Relaxed structures from a DFT study of interstitial Cr at the 90° Shockley partial in Si (Fd-3m)

They can include metastable forms and reference structures, such as a clean host or a free molecule. Learned potentials proposed many of the starting structures, and made any amorphous part.

The host after the guest has left (Si576), relaxed in r2SCAN:
576
Lattice="18.8433 -18.9121 -0.0004 21.0148 18.9121 -0.0003 0 0 15.3992" pbc="T T T"
Si 16.446 -13.004 0.035
Si 23.086 -12.981 0.041
Si 18.662 -12.209 0.032
Si 25.26 -12.138 0.038
Si 11.927 -9.854 0.024
Si 7.473 -6.65 0.044
Si 9.705 -5.788 0.04
Si 30.672 3.445 0.026
Si 30.695 5.839 0.019
Si 32.937 6.658 0.03
Si 26.249 9.062 0
Si 28.488 9.865 0.027
Si 15.184 12.154 0.044
Si 21.76 12.203 0.026
Si 17.373 12.947 0.008
Si 23.972 12.998 0.038
Si 17.301 15.282 0.026
Si 21.004 -16.15 0.086
Si 16.539 -15.364 0.074
Si 9.695 -3.371 0.061
Si 31.946 -2.854 0.14
Si 5.071 -2.746 0.096
Si 38.069 -0.408 0.095
Si 35.861 0.376 0.073
Si 35.347 2.712 0.079
Si 8.64 2.899 0.125
Si 4.338 3.575 0.092
Si 23.877 15.358 0.074
Si 19.458 16.139 0.06
Si 4.738 -0.39 0.244
Si 2.482 0.403 0.167
Si 9.086 0.62 0.524
Si 32.488 -0.618 0.68
Si 11.355 0.627 1.421
Si 15.739 -0.4 1.694
Si 24.668 0.403 1.731
Si 19.898 -3.552 1.836
Si 13.148 -3.477 1.821
Si 26.481 -3.538 1.85
Si 15.448 -2.746 1.821
Si 22.135 -2.742 1.834
Si 34.642 -0.605 1.797
Si 22.407 -0.391 1.771
Si 28.931 -0.423 1.759
Si 18.001 0.388 1.762
Si 18.278 2.737 1.822
Si 24.955 2.751 1.841
Si 11.769 2.909 1.783
Si 20.513 3.543 1.838
Si 13.984 3.594 1.806
Si 14.047 5.933 1.848
Si 15.266 -12.266 1.949
Si 15.268 -9.879 1.92
Si 21.951 -9.84 1.918
Si 28.519 -9.794 1.873
Si 17.505 -9.081 1.913
Si 10.809 -9.029 1.95
Si 24.149 -9.023 1.914
Si 30.739 -6.779 1.876
Si 17.549 -6.711 1.875
Si 24.182 -6.675 1.881
Si 13.084 -5.858 1.875
Si 19.785 -5.913 1.872
Si 26.391 -5.886 1.868
Si 28.698 -2.781 1.88
Si 27.248 3.496 1.854
Si 20.626 5.901 1.873
Si 27.322 5.874 1.893
Si 16.256 6.694 1.871
Si 22.857 6.698 1.884
Si 9.681 6.801 1.863
Si 16.283 9.036 1.913
Si 22.896 9.06 1.917
Si 11.9 9.815 1.871
Si 18.481 9.836 1.915
Si 25.126 9.85 1.929
Si 17.684 -16.157 1.999
Si 19.881 -15.355 2.002
Si 19.78 -12.998 1.961
Si 21.979 -12.196 1.959
Si 10.826 -6.623 1.953
Si 32.929 -6.022 1.99
Si 6.318 -5.883 1.975
Si 6.246 -3.511 2.009
Si 35.077 -2.896 1.968
Si 8.467 -2.648 2.022
Si 31.703 2.662 2.019
Si 5.432 2.769 2.027
Si 34.05 3.39 1.975
Si 7.56 3.663 2.037
Si 34.04 5.805 1.954
Si 7.503 5.995 1.968
Si 29.58 6.641 1.956
Si 29.601 9.042 1.954
Si 18.453 12.188 1.95
Si 25.107 12.22 1.959
Si 20.648 12.989 1.957
Si 20.547 15.342 1.991
Si 22.738 16.148 2.006
Si 32.91 -3.702 2.071
Si 1.414 -0.405 2.089
Si 39.018 0.396 2.066
Si 5.803 0.422 2.195
Si 31.103 0.363 2.251
Si 8.083 -0.311 2.383
Si 12.372 -0.306 3.416
Si 14.665 0.401 3.594
Si 27.812 0.37 3.642
Si 12.026 -2.649 3.737
Si 19.077 -0.407 3.694
Si 25.599 -0.393 3.709
Si 21.33 0.402 3.706
Si 14.991 2.745 3.723
Si 10.768 3.759 3.734
Si 18.624 -9.862 3.841
Si 25.223 -9.823 3.842
Si 14.159 -9.062 3.84
Si 20.841 -9.062 3.836
Si 27.42 -9.046 3.801
Si 14.195 -6.678 3.802
Si 20.876 -6.703 3.802
Si 27.426 -6.726 3.791
Si 29.645 -6.049 3.793
Si 16.449 -5.911 3.795
Si 23.091 -5.896 3.799
Si 29.661 -3.743 3.787
Si 16.551 -3.547 3.752
Si 23.189 -3.542 3.767
Si 18.812 -2.759 3.757
Si 25.406 -2.747 3.762
Si 28.306 2.695 3.819
Si 21.597 2.753 3.762
Si 17.214 3.531 3.751
Si 23.854 3.548 3.772
Si 17.32 5.887 3.792
Si 23.961 5.91 3.806
Si 10.774 6.065 3.776
Si 12.992 6.741 3.776
Si 19.535 6.688 3.802
Si 26.213 6.685 3.823
Si 19.573 9.045 3.837
Si 12.998 9.062 3.799
Si 15.201 9.814 3.848
Si 21.785 9.844 3.847
Si 20.998 -16.156 3.933
Si 16.495 -15.389 3.899
Si 16.422 -13.024 3.875
Si 23.076 -12.993 3.889
Si 18.643 -12.225 3.874
Si 25.249 -12.157 3.886
Si 11.922 -9.865 3.869
Si 7.474 -6.652 3.894
Si 9.706 -5.789 3.89
Si 9.698 -3.373 3.91
Si 5.069 -2.748 3.946
Si 37.82 -0.423 3.922
Si 35.472 0.322 3.872
Si 35.282 2.699 3.89
Si 4.331 3.567 3.941
Si 30.676 5.829 3.916
Si 32.926 6.642 3.883
Si 26.249 9.063 3.852
Si 28.489 9.863 3.881
Si 15.178 12.142 3.905
Si 21.758 12.204 3.88
Si 17.352 12.968 3.887
Si 23.971 12.997 3.889
Si 17.27 15.313 3.938
Si 23.874 15.356 3.924
Si 19.426 16.149 3.917
Si 31.782 -2.864 3.981
Si 2.479 0.4 4.016
Si 8.642 2.898 3.974
Si 30.633 3.432 3.961
Si 4.737 -0.393 4.096
Si 31.172 -0.613 4.415
Si 9.091 0.62 4.372
Si 11.358 0.628 5.27
Si 28.961 -0.644 5.381
Si 15.741 -0.4 5.545
Si 18.004 0.387 5.616
Si 24.584 0.419 5.643
Si 11.769 2.91 5.633
Si 28.517 -9.795 5.723
Si 30.735 -6.787 5.728
Si 17.555 -6.702 5.725
Si 24.152 -6.708 5.729
Si 13.085 -5.86 5.724
Si 19.788 -5.91 5.723
Si 26.355 -5.944 5.714
Si 19.894 -3.551 5.69
Si 26.404 -3.612 5.691
Si 13.15 -3.478 5.67
Si 28.61 -2.931 5.683
Si 15.45 -2.747 5.672
Si 22.127 -2.744 5.692
Si 22.354 -0.39 5.657
Si 18.278 2.735 5.674
Si 24.929 2.761 5.711
Si 20.513 3.541 5.691
Si 27.217 3.521 5.739
Si 13.984 3.594 5.656
Si 14.046 5.933 5.698
Si 20.626 5.9 5.724
Si 16.256 6.691 5.723
Si 22.857 6.697 5.736
Si 9.681 6.801 5.713
Si 11.901 9.809 5.726
Si 17.655 -16.161 5.829
Si 19.86 -15.365 5.841
Si 13.076 -13.034 5.808
Si 19.765 -13.009 5.805
Si 15.302 -12.224 5.798
Si 21.966 -12.21 5.805
Si 15.286 -9.852 5.769
Si 21.934 -9.857 5.767
Si 17.518 -9.066 5.762
Si 10.811 -9.032 5.799
Si 24.131 -9.049 5.763
Si 10.828 -6.626 5.801
Si 32.912 -5.98 5.82
Si 6.32 -5.885 5.824
Si 34.982 -2.773 5.85
Si 34.152 3.503 5.83
Si 27.311 5.891 5.76
Si 7.503 5.994 5.817
Si 29.57 6.652 5.83
Si 16.282 9.032 5.766
Si 29.599 9.049 5.814
Si 22.897 9.059 5.767
Si 18.48 9.836 5.767
Si 25.127 9.85 5.781
Si 18.449 12.187 5.805
Si 25.109 12.219 5.808
Si 20.64 12.998 5.805
Si 20.539 15.356 5.841
Si 32.85 -3.645 5.893
Si 6.25 -3.513 5.856
Si 8.47 -2.649 5.87
Si 1.358 -0.406 5.901
Si 34.554 -0.432 5.935
Si 38.93 0.385 5.855
Si 31.92 2.672 5.875
Si 5.434 2.769 5.874
Si 7.562 3.663 5.885
Si 22.732 16.152 5.85
Si 5.813 0.424 6.037
Si 8.09 -0.311 6.23
Si 32.28 0.334 6.216
Si 12.374 -0.306 7.267
Si 28.013 0.314 7.362
Si 14.666 0.402 7.446
Si 25.725 -0.4 7.5
Si 27.424 -6.731 7.643
Si 29.644 -6.052 7.646
Si 16.451 -5.909 7.646
Si 29.647 -3.748 7.624
Si 16.55 -3.546 7.606
Si 23.196 -3.537 7.621
Si 18.811 -2.759 7.613
Si 25.416 -2.746 7.608
Si 12.028 -2.649 7.587
Si 19.061 -0.407 7.561
Si 21.305 0.405 7.585
Si 14.989 2.747 7.574
Si 28.376 2.661 7.622
Si 21.589 2.755 7.621
Si 17.213 3.529 7.602
Si 23.844 3.555 7.638
Si 10.767 3.76 7.584
Si 17.32 5.883 7.642
Si 10.774 6.065 7.627
Si 12.993 6.741 7.628
Si 16.444 -12.999 7.729
Si 23.074 -12.995 7.736
Si 18.66 -12.21 7.727
Si 25.247 -12.16 7.735
Si 11.926 -9.856 7.722
Si 18.632 -9.85 7.692
Si 25.221 -9.826 7.692
Si 14.166 -9.056 7.691
Si 20.847 -9.056 7.688
Si 27.419 -9.05 7.653
Si 14.197 -6.674 7.654
Si 20.881 -6.697 7.654
Si 7.475 -6.648 7.747
Si 23.095 -5.893 7.651
Si 9.708 -5.789 7.739
Si 23.957 5.916 7.664
Si 19.535 6.686 7.652
Si 26.207 6.694 7.685
Si 32.941 6.655 7.735
Si 19.574 9.043 7.685
Si 12.999 9.061 7.653
Si 26.248 9.07 7.708
Si 15.196 9.833 7.689
Si 21.785 9.846 7.693
Si 28.488 9.868 7.737
Si 15.168 12.169 7.737
Si 21.759 12.206 7.722
Si 17.344 12.992 7.725
Si 23.971 13 7.734
Si 20.992 -16.156 7.772
Si 16.537 -15.36 7.758
Si 9.7 -3.373 7.759
Si 31.775 -2.878 7.838
Si 5.072 -2.745 7.788
Si 37.922 -0.402 7.822
Si 2.466 0.399 7.826
Si 35.655 0.39 7.833
Si 35.338 2.75 7.765
Si 8.641 2.899 7.824
Si 30.71 3.38 7.781
Si 4.327 3.565 7.784
Si 30.706 5.798 7.751
Si 17.246 15.345 7.765
Si 23.878 15.36 7.766
Si 19.42 16.155 7.769
Si 4.73 -0.391 7.921
Si 9.093 0.622 8.22
Si 31.327 -0.599 8.257
Si 11.358 0.629 9.12
Si 29.069 -0.609 9.197
Si 15.735 -0.4 9.402
Si 26.44 -3.583 9.537
Si 13.149 -3.477 9.522
Si 19.903 -3.546 9.543
Si 28.655 -2.894 9.529
Si 15.449 -2.746 9.524
Si 22.14 -2.739 9.544
Si 22.415 -0.39 9.49
Si 17.994 0.388 9.478
Si 24.679 0.403 9.453
Si 18.273 2.736 9.528
Si 24.966 2.751 9.546
Si 11.769 2.912 9.484
Si 20.506 3.543 9.545
Si 13.983 3.598 9.508
Si 15.292 -9.843 9.621
Si 21.946 -9.845 9.618
Si 28.519 -9.794 9.576
Si 17.524 -9.059 9.614
Si 24.142 -9.036 9.614
Si 30.74 -6.782 9.582
Si 17.56 -6.696 9.577
Si 24.168 -6.693 9.58
Si 13.086 -5.858 9.575
Si 19.794 -5.905 9.576
Si 26.374 -5.921 9.565
Si 27.267 3.489 9.556
Si 14.045 5.938 9.552
Si 20.623 5.899 9.574
Si 27.331 5.869 9.594
Si 16.254 6.696 9.568
Si 22.852 6.702 9.588
Si 9.681 6.801 9.564
Si 16.281 9.039 9.605
Si 22.895 9.063 9.616
Si 11.903 9.813 9.578
Si 18.48 9.841 9.609
Si 25.123 9.857 9.631
Si 18.452 12.194 9.638
Si 20.647 12.995 9.649
Si 17.692 -16.144 9.687
Si 19.888 -15.35 9.694
Si 13.086 -13.02 9.664
Si 19.783 -12.994 9.657
Si 15.314 -12.214 9.652
Si 21.98 -12.199 9.657
Si 10.814 -9.029 9.651
Si 10.828 -6.623 9.653
Si 32.922 -5.98 9.671
Si 6.318 -5.876 9.672
Si 32.866 -3.646 9.745
Si 6.249 -3.506 9.703
Si 35.001 -2.769 9.702
Si 8.47 -2.647 9.718
Si 39.05 0.411 9.713
Si 31.958 2.65 9.735
Si 5.428 2.77 9.722
Si 34.176 3.521 9.689
Si 7.558 3.663 9.734
Si 7.501 5.995 9.667
Si 29.592 6.63 9.667
Si 29.607 9.036 9.659
Si 25.108 12.226 9.656
Si 20.552 15.35 9.678
Si 22.744 16.151 9.695
Si 1.433 -0.4 9.753
Si 34.633 -0.42 9.809
Si 5.803 0.423 9.875
Si 8.084 -0.309 10.072
Si 32.359 0.314 10.123
Si 12.366 -0.306 11.118
Si 28.086 0.323 11.211
Si 25.783 -0.393 11.348
Si 14.658 0.402 11.297
Si 12.024 -2.649 11.438
Si 19.087 -0.406 11.404
Si 21.347 0.401 11.421
Si 14.986 2.746 11.424
Si 10.765 3.762 11.435
Si 18.641 -9.84 11.544
Si 25.229 -9.817 11.544
Si 14.169 -9.051 11.543
Si 20.857 -9.047 11.539
Si 27.426 -9.039 11.504
Si 14.199 -6.67 11.505
Si 20.892 -6.689 11.505
Si 27.437 -6.717 11.494
Si 29.656 -6.033 11.499
Si 16.454 -5.906 11.497
Si 23.109 -5.883 11.503
Si 29.671 -3.726 11.481
Si 16.554 -3.543 11.456
Si 23.219 -3.527 11.471
Si 18.817 -2.756 11.463
Si 25.445 -2.734 11.46
Si 28.401 2.669 11.472
Si 21.601 2.754 11.463
Si 17.208 3.534 11.453
Si 23.859 3.547 11.47
Si 17.317 5.89 11.49
Si 23.963 5.91 11.505
Si 10.773 6.068 11.479
Si 19.533 6.687 11.499
Si 26.214 6.685 11.516
Si 12.991 6.75 11.483
Si 19.574 9.042 11.527
Si 12.997 9.074 11.51
Si 26.25 9.065 11.548
Si 15.203 9.825 11.535
Si 21.785 9.846 11.543
Si 21.002 -16.15 11.63
Si 16.564 -15.345 11.612
Si 16.46 -12.986 11.581
Si 23.08 -12.988 11.589
Si 18.674 -12.2 11.579
Si 25.253 -12.152 11.587
Si 11.93 -9.851 11.575
Si 7.473 -6.646 11.591
Si 9.706 -5.787 11.589
Si 9.696 -3.371 11.61
Si 5.075 -2.744 11.64
Si 38.027 -0.398 11.643
Si 35.805 0.418 11.627
Si 35.372 2.761 11.613
Si 30.74 3.375 11.633
Si 4.335 3.571 11.639
Si 30.719 5.796 11.602
Si 32.95 6.661 11.589
Si 28.487 9.871 11.574
Si 15.186 12.155 11.578
Si 21.762 12.205 11.571
Si 17.362 12.98 11.568
Si 23.974 13 11.585
Si 17.282 15.33 11.598
Si 23.882 15.359 11.616
Si 19.451 16.151 11.607
Si 31.81 -2.887 11.703
Si 2.505 0.408 11.689
Si 8.638 2.901 11.673
Si 4.753 -0.388 11.78
Si 9.081 0.622 12.07
Si 31.414 -0.612 12.186
Si 11.35 0.628 12.97
Si 29.138 -0.583 13.073
Si 15.738 -0.4 13.245
Si 22.441 -0.388 13.34
Si 18 0.389 13.314
Si 24.717 0.402 13.304
Si 11.765 2.909 13.333
Si 28.524 -9.782 13.428
Si 17.564 -6.693 13.427
Si 24.181 -6.683 13.433
Si 30.746 -6.746 13.446
Si 13.085 -5.858 13.425
Si 19.798 -5.901 13.425
Si 26.389 -5.906 13.418
Si 26.467 -3.567 13.394
Si 13.148 -3.477 13.372
Si 19.911 -3.542 13.391
Si 28.685 -2.857 13.387
Si 15.448 -2.746 13.372
Si 22.151 -2.735 13.391
Si 18.278 2.738 13.372
Si 24.963 2.753 13.388
Si 20.513 3.544 13.388
Si 27.252 3.5 13.387
Si 13.98 3.594 13.356
Si 14.045 5.933 13.398
Si 20.625 5.902 13.421
Si 27.325 5.877 13.436
Si 16.253 6.696 13.42
Si 22.857 6.698 13.433
Si 9.684 6.81 13.417
Si 11.902 9.84 13.437
Si 17.692 -16.146 13.548
Si 13.101 -13.016 13.514
Si 19.784 -12.992 13.512
Si 15.323 -12.208 13.503
Si 21.982 -12.194 13.509
Si 15.297 -9.839 13.472
Si 21.951 -9.839 13.47
Si 17.528 -9.055 13.464
Si 10.812 -9.026 13.5
Si 24.149 -9.027 13.465
Si 10.827 -6.621 13.503
Si 32.949 -6.002 13.514
Si 6.318 -5.882 13.522
Si 35.052 -2.782 13.525
Si 34.202 3.525 13.543
Si 7.506 6.001 13.519
Si 29.577 6.657 13.492
Si 16.282 9.038 13.458
Si 22.896 9.06 13.464
Si 29.6 9.053 13.497
Si 18.485 9.827 13.455
Si 25.126 9.851 13.478
Si 18.463 12.172 13.479
Si 25.107 12.221 13.507
Si 20.653 12.99 13.5
Si 20.562 15.345 13.528
Si 22.752 16.15 13.546
Si 19.888 -15.348 13.552
Si 32.927 -3.68 13.583
Si 6.246 -3.51 13.557
Si 8.467 -2.647 13.57
Si 1.457 -0.398 13.607
Si 34.829 -0.41 13.554
Si 39.086 0.413 13.567
Si 31.993 2.664 13.595
Si 5.433 2.773 13.576
Si 7.562 3.668 13.587
Si 5.803 0.425 13.741
Si 8.082 -0.31 13.931
Si 32.628 0.361 13.916
Si 12.368 -0.306 14.966
Si 28.147 0.343 15.096
Si 14.662 0.402 15.143
Si 19.078 -0.405 15.244
Si 25.82 -0.392 15.21
Si 27.472 -6.67 15.348
Si 16.451 -5.908 15.345
Si 16.552 -3.545 15.303
Si 23.223 -3.525 15.32
Si 18.813 -2.757 15.307
Si 25.453 -2.73 15.312
Si 12.024 -2.648 15.287
Si 21.333 0.403 15.253
Si 14.989 2.746 15.272
Si 28.372 2.699 15.306
Si 21.6 2.755 15.31
Si 17.212 3.533 15.3
Si 23.859 3.547 15.317
Si 10.766 3.759 15.284
Si 17.319 5.888 15.34
Si 10.774 6.064 15.326
Si 12.993 6.741 15.327
Si 18.635 -9.848 15.394
Si 25.244 -9.798 15.394
Si 14.164 -9.056 15.392
Si 20.852 -9.05 15.39
Si 27.444 -9.004 15.355
Si 14.197 -6.673 15.355
Si 20.891 -6.691 15.354
Si 23.108 -5.881 15.351
Si 29.689 -5.926 15.362
Si 29.737 -3.579 15.362
Si 23.962 5.91 15.354
Si 19.535 6.689 15.35
Si 26.214 6.683 15.367
Si 19.573 9.045 15.384
Si 13.001 9.062 15.351
Si 15.203 9.823 15.392
Si 21.786 9.844 15.394
